Relaxed structures from a DFT study of P at the Σ5 (310)[001] symmetric tilt grain boundary in fcc Cu

They can include metastable forms and reference structures, such as a clean host or a free molecule. Learned potentials proposed many of the starting structures, and made any amorphous part.

A slab (Cu160), relaxed in r2SCAN with the first 24 atoms held:
160
Lattice="7.1513 5.6536 0 -7.1513 5.6536 0 0 0 35.08" pbc="T T F"
Cu -0.896 1.426 16.55
Cu -4.472 7.081 16.55
Cu -0.896 7.08 16.55
Cu 2.679 7.08 16.55
Cu -2.684 3.153 16.962
Cu 0.891 3.153 16.962
Cu -2.684 8.807 16.962
Cu 0.891 8.807 16.962
Cu 0.891 0.918 18.105
Cu -4.472 4.739 18.09
Cu -0.896 4.739 18.09
Cu 2.679 4.74 18.09
Cu -2.684 6.572 18.105
Cu 0.891 6.572 18.105
Cu 4.467 6.572 18.105
Cu -0.896 10.393 18.09
Cu -2.684 3.146 19.253
Cu 0.891 3.147 19.253
Cu -2.684 8.8 19.253
Cu 0.891 8.8 19.253
Cu -0.896 1.416 19.671
Cu -4.472 7.071 19.671
Cu -0.896 7.07 19.671
Cu 2.679 7.07 19.671
Cu -4.465 4.874 6.497
Cu -0.89 4.874 6.497
Cu 2.686 4.874 6.496
Cu -0.891 10.528 6.496
Cu 0.898 0.874 7.001
Cu -2.678 6.527 7
Cu 0.898 6.527 7
Cu 4.474 6.527 7
Cu -0.89 2.561 7.477
Cu 2.686 2.561 7.476
Cu -0.89 8.214 7.476
Cu 2.686 8.214 7.476
Cu -2.678 4.227 8.012
Cu 0.898 4.227 8.011
Cu 4.473 4.227 8.011
Cu 0.898 9.88 8.011
Cu -4.466 5.982 8.635
Cu -0.891 5.982 8.635
Cu 2.685 5.981 8.635
Cu 6.261 5.981 8.635
Cu 0.897 2.028 9.193
Cu -2.679 7.682 9.193
Cu 0.897 7.682 9.192
Cu 4.472 7.681 9.193
Cu -4.468 3.71 9.75
Cu -0.892 3.71 9.75
Cu 2.684 3.71 9.749
Cu -0.892 9.364 9.749
Cu -6.256 5.393 10.311
Cu -2.68 5.393 10.312
Cu 0.896 5.393 10.311
Cu 4.471 5.393 10.311
Cu -0.892 1.436 10.883
Cu -4.467 7.09 10.884
Cu -0.892 7.09 10.884
Cu 2.683 7.09 10.883
Cu -2.681 3.132 11.453
Cu 0.896 3.133 11.454
Cu -2.68 8.787 11.454
Cu 0.895 8.786 11.453
Cu -4.468 4.827 12.017
Cu -0.892 4.827 12.017
Cu 2.683 4.827 12.016
Cu -0.892 10.481 12.016
Cu 0.895 0.862 12.578
Cu -2.681 6.516 12.578
Cu 0.895 6.516 12.577
Cu 4.47 6.516 12.577
Cu -0.894 2.562 13.144
Cu 2.682 2.563 13.145
Cu -0.894 8.216 13.145
Cu 2.682 8.215 13.144
Cu -2.683 4.261 13.717
Cu 0.894 4.261 13.719
Cu 4.469 4.261 13.719
Cu 0.893 9.915 13.718
Cu -4.471 5.954 14.284
Cu -0.895 5.954 14.284
Cu 2.68 5.954 14.284
Cu 6.255 5.954 14.284
Cu 0.891 1.977 14.824
Cu -2.683 7.63 14.825
Cu 0.892 7.631 14.824
Cu 4.467 7.63 14.824
Cu -4.472 3.717 15.403
Cu -0.897 3.718 15.403
Cu 2.679 3.718 15.405
Cu -0.896 9.371 15.404
Cu -6.259 5.379 16.005
Cu -2.684 5.379 16.005
Cu 0.892 5.379 16.006
Cu 4.468 5.379 16.006
Cu -6.254 5.372 20.198
Cu -2.684 5.371 20.2
Cu 0.885 5.372 20.198
Cu 4.467 5.373 20.194
Cu -4.472 3.709 20.802
Cu -0.897 3.708 20.803
Cu 2.678 3.711 20.81
Cu -0.894 9.365 20.809
Cu 0.903 1.97 21.398
Cu -2.683 7.619 21.397
Cu 0.882 7.623 21.398
Cu 4.467 7.627 21.387
Cu -4.459 5.937 21.938
Cu -0.905 5.937 21.939
Cu 2.67 5.955 21.919
Cu 6.269 5.955 21.918
Cu -2.682 4.248 22.497
Cu 0.886 4.257 22.488
Cu 4.469 4.268 22.47
Cu 0.902 9.91 22.489
Cu -0.885 2.564 23.072
Cu 2.693 2.55 23.08
Cu -0.904 8.205 23.08
Cu 2.673 8.217 23.071
Cu 0.922 0.858 23.643
Cu 0.865 6.512 23.642
Cu 4.469 6.53 23.609
Cu -2.682 6.503 23.67
Cu -4.458 4.817 24.221
Cu -0.908 4.818 24.222
Cu 2.674 4.842 24.153
Cu -0.889 10.495 24.152
Cu -2.682 8.788 24.73
Cu -2.682 3.111 24.784
Cu 0.92 3.116 24.755
Cu 0.865 8.77 24.755
Cu -0.87 1.433 25.311
Cu 2.656 7.088 25.312
Cu -4.403 7.087 25.407
Cu -0.96 7.087 25.409
Cu 4.468 5.444 25.83
Cu -6.236 5.397 25.885
Cu 0.873 5.396 25.885
Cu -2.682 5.381 25.954
Cu -4.506 3.649 26.439
Cu -0.856 3.65 26.439
Cu 2.726 3.766 26.361
Cu -0.935 9.421 26.361
Cu 0.995 1.936 27.067
Cu 0.796 7.59 27.067
Cu 4.471 7.57 27.076
Cu 2.626 5.987 27.564
Cu 6.316 5.988 27.564
Cu -4.573 5.758 27.684
Cu -0.787 5.755 27.687
Cu 4.472 4.447 28.038
Cu -2.681 4.134 28.093
Cu 1.073 4.133 28.078
Cu 0.72 9.787 28.076
Cu -3.988 8.062 28.236
Cu -1.376 8.059 28.231
Cu -0.833 2.593 28.57
Cu 2.624 8.245 28.571
Cu -2.681 6.278 29.09
